Relaxed crystal structures

YBi3O6 (I-42m), relaxed in r2SCAN:
{"group": "I-42m", "cell": {"a": 11.02, "c": 11.169}, "sites": [["Y", "8f", 0.2482, 0, 0], ["Bi", "4d", 0, 0.5, 0.25], ["Bi", "4e", 0, 0, 0.2155], ["Bi", "8g", 0.2791, 0, 0.5], ["Bi", "8i", 0.2403, 0.2403, 0.2609], ["O", "8i", 0.1049, 0.1049, 0.1012], ["O", "8i", 0.1374, 0.1374, 0.8468], ["O", "16j", 0.1065, 0.3911, 0.8993], ["O", "16j", 0.1373, 0.3416, 0.6371]]}

YBi3O6 (Im-3m), relaxed in r2SCAN:
{"group": "Im-3m", "cell": {"a": 10.994}, "sites": [["Y", "8c", 0.25, 0.25, 0.25], ["Bi", "12d", 0.25, 0, 0.5], ["Bi", "12e", 0.2674, 0, 0], ["O", "48k", 0.1232, 0.1232, 0.3555]]}

YBi3O6 (R3), relaxed in r2SCAN:
{"group": "R3", "cell": {"a": 15.75, "c": 9.531}, "sites": [["Y", "3a", 0, 0, 0.51], ["Y", "9b", -0.0021, 0.7656, 0.5123], ["Bi", "9b", 0.7434, 0.7529, 0.5005], ["Bi", "9b", 0.8016, 0.9114, 0.1912], ["Bi", "9b", 0.1779, 0.089, 0.8331], ["Bi", "9b", 0.6534, 0.825, 0.837], ["O", "9b", 0.0832, 0.141, 0.4025], ["O", "9b", 0.171, 0.3396, 0.0614], ["O", "9b", 0.038, 0.8072, 0.7776], ["O", "9b", 0.7425, 0.7596, 0.8001], ["O", "9b", 0.9193, 0.8425, 0.617], ["O", "9b", 0.1798, 0.3391, 0.5421], ["O", "9b", 0.3643, 0.9306, 0.9325], ["O", "9b", 0.5841, 0.9476, 0.9414]]}

YBi3O6 (R3), relaxed in SCAN:
{"group": "R3", "cell": {"a": 15.74, "c": 9.485}, "sites": [["Y", "3a", 0, 0, 0.51], ["Y", "9b", -0.0019, 0.766, 0.5136], ["Bi", "9b", 0.744, 0.7525, 0.5018], ["Bi", "9b", 0.8017, 0.912, 0.1904], ["Bi", "9b", 0.1773, 0.0882, 0.8347], ["Bi", "9b", 0.653, 0.8251, 0.8364], ["O", "9b", 0.0833, 0.141, 0.4023], ["O", "9b", 0.1715, 0.3406, 0.0628], ["O", "9b", 0.0379, 0.808, 0.7764], ["O", "9b", 0.7426, 0.7595, 0.8001], ["O", "9b", 0.9188, 0.8427, 0.6171], ["O", "9b", 0.1801, 0.3396, 0.5439], ["O", "9b", 0.3634, 0.9297, 0.9314], ["O", "9b", 0.5848, 0.9477, 0.9416]]}

YBi3O6 (Fmm2), relaxed in r2SCAN:
{"group": "Fmm2", "cell": {"a": 15.386, "b": 15.703, "c": 11.126}, "sites": [["Y", "8b", 0.25, 0.25, 0.2464], ["Y", "8c", 0, 0.2572, 0.25], ["Bi", "16e", 0.8809, 0.3573, -0.0042], ["Bi", "16e", 0.1484, 0.1283, 0.0025], ["Bi", "4a", 0, 0, 0.2938], ["Bi", "4a", 0, 0, 0.7901], ["Bi", "8d", 0.2689, 0, 0.7677], ["O", "8c", 0, 0.1343, 0.3446], ["O", "16e", 0.1139, 0.2282, 0.1321], ["O", "8c", 0, 0.3937, 0.1792], ["O", "16e", 0.124, 0.2703, 0.3797], ["O", "8d", 0.1443, 0, 0.8248], ["O", "16e", 0.2668, 0.1261, 0.874], ["O", "8d", 0.3916, 0, 0.9127], ["O", "16e", 0.2379, 0.1324, 0.6176]]}

Y3Bi5O12 (Fmm2), relaxed in r2SCAN:
{"group": "Fmm2", "cell": {"a": 15.429, "b": 15.585, "c": 11.095}, "sites": [["Bi", "8b", 0.25, 0.25, 0.2395], ["Y", "8c", 0, 0.2529, 0.2595], ["Y", "16e", 0.8817, 0.3677, 0.0034], ["Bi", "16e", 0.1405, 0.1333, 0.0033], ["Bi", "4a", 0, 0, 0.3024], ["Bi", "4a", 0, 0, 0.7379], ["Bi", "8d", 0.2611, 0, 0.75], ["O", "8c", 0, 0.1342, 0.366], ["O", "16e", 0.1092, 0.234, 0.1346], ["O", "8c", 0, 0.3842, 0.1361], ["O", "16e", 0.1192, 0.2625, 0.39], ["O", "8d", 0.1356, 0, 0.6764], ["O", "16e", 0.248, 0.1042, 0.8724], ["O", "8d", 0.3965, 0, 0.9217], ["O", "16e", 0.2441, 0.1449, 0.6032]]}

YBi3O6 (C2), relaxed in r2SCAN:
{"group": "C2", "cell": {"a": 15.365, "b": 11.179, "c": 10.951, "beta": 133.79}, "sites": [["Y", "2a", 0, 0, 0], ["Y", "2a", 0, 0.4953, 0], ["Y", "4c", 0.2357, 0.4944, 0.9842], ["Bi", "2b", 0, 0.4553, 0.5], ["Bi", "2b", 0, 0.9481, 0.5], ["Bi", "4c", 0.0106, 0.2347, 0.2355], ["Bi", "4c", 0.0253, 0.7411, 0.7856], ["Bi", "4c", 0.2227, 0.7508, 0.2447], ["Bi", "4c", 0.2431, 0.2551, 0.2248], ["Bi", "4c", 0.2485, 0.9897, 0.5247], ["O", "4c", 0.0845, 0.8509, 0.1985], ["O", "4c", 0.0936, 0.5655, 0.7109], ["O", "4c", 0.1006, 0.8259, 0.4887], ["O", "4c", 0.1031, 0.3598, 0.9644], ["O", "4c", 0.1121, 0.6133, 0.2749], ["O", "4c", 0.1186, 0.1081, 0.9528], ["O", "4c", 0.121, 0.1298, 0.227], ["O", "4c", 0.1387, 0.6151, 0.0385], ["O", "4c", 0.1436, 0.3742, 0.2527], ["O", "4c", 0.1491, 0.9052, 0.7679], ["O", "4c", 0.1619, 0.4198, 0.5327], ["O", "4c", 0.1791, 0.8668, 0.0601]]}

YBi3O6 (R3c), relaxed in r2SCAN:
{"group": "R3c", "cell": {"a": 15.765, "c": 19.154}, "sites": [["Y", "6a", 0, 0, 0.255], ["Y", "18b", 0.0035, 0.2344, 0.2515], ["Bi", "18b", 0.2612, 0.2468, 0.2501], ["Bi", "18b", 0.1978, 0.1009, 0.0949], ["Bi", "18b", 0.8224, 0.9166, 0.4164], ["Bi", "18b", 0.3473, 0.1663, 0.4186], ["O", "18b", 0.9259, 0.8573, 0.201], ["O", "18b", 0.833, 0.661, 0.0296], ["O", "18b", 0.9858, 0.2391, 0.3982], ["O", "18b", 0.2365, 0.1974, 0.3925], ["O", "18b", 0.0655, 0.153, 0.3103], ["O", "18b", 0.8187, 0.6621, 0.2695], ["O", "18b", 0.6317, 0.0541, 0.4668], ["O", "18b", 0.4273, 0.0675, 0.4676]]}

YBi3O6 (P21), relaxed in r2SCAN:
{"group": "P2_1", "cell": {"a": 11.009, "b": 11.185, "c": 11.194, "beta": 90.33}, "sites": [["Y", "2a", 0.0056, 0, 0.0189], ["Y", "2a", 0.2158, 0.4997, 0.2182], ["Y", "2a", 0.2476, 0.001, 0.2481], ["Y", "2a", 0.4943, 0.0004, 0.4774], ["Bi", "2a", 0.0054, 0.2388, 0.2309], ["Bi", "2a", 0.0206, 0.9924, 0.4985], ["Bi", "2a", 0.025, 0.7429, 0.2631], ["Bi", "2a", 0.2309, 0.2616, 0.474], ["Bi", "2a", 0.2384, 0.7679, 0.0052], ["Bi", "2a", 0.2487, 0.9494, 0.745], ["Bi", "2a", 0.2526, 0.4646, 0.7523], ["Bi", "2a", 0.2711, 0.7557, 0.4879], ["Bi", "2a", 0.2735, 0.2582, 0.0275], ["Bi", "2a", 0.4767, 0.0018, 0.9968], ["Bi", "2a", 0.4782, 0.7405, 0.2465], ["Bi", "2a", 0.4839, 0.2498, 0.2766], ["O", "2a", 0.0658, 0.6137, 0.1255], ["O", "2a", 0.0796, 0.1122, 0.3593], ["O", "2a", 0.1142, 0.8641, 0.1464], ["O", "2a", 0.1271, 0.5737, 0.8394], ["O", "2a", 0.128, 0.4277, 0.5889], ["O", "2a", 0.1331, 0.3817, 0.0662], ["O", "2a", 0.1349, 0.9033, 0.9024], ["O", "2a", 0.1356, 0.3537, 0.3369], ["O", "2a", 0.1368, 0.8756, 0.3937], ["O", "2a", 0.1398, 0.8229, 0.6519], ["O", "2a", 0.1452, 0.6315, 0.3591], ["O", "2a", 0.1529, 0.1212, 0.1092], ["O", "2a", 0.3437, 0.1228, 0.3787], ["O", "2a", 0.3476, 0.6395, 0.1578], ["O", "2a", 0.3564, 0.3566, 0.1683], ["O", "2a", 0.3591, 0.8885, 0.0986], ["O", "2a", 0.3637, 0.8368, 0.8475], ["O", "2a", 0.3638, 0.9042, 0.5938], ["O", "2a", 0.3704, 0.5758, 0.6606], ["O", "2a", 0.3735, 0.4384, 0.9174], ["O", "2a", 0.3775, 0.3711, 0.4427], ["O", "2a", 0.3806, 0.8685, 0.3458], ["O", "2a", 0.4159, 0.1257, 0.1329], ["O", "2a", 0.4572, 0.642, 0.402]]}
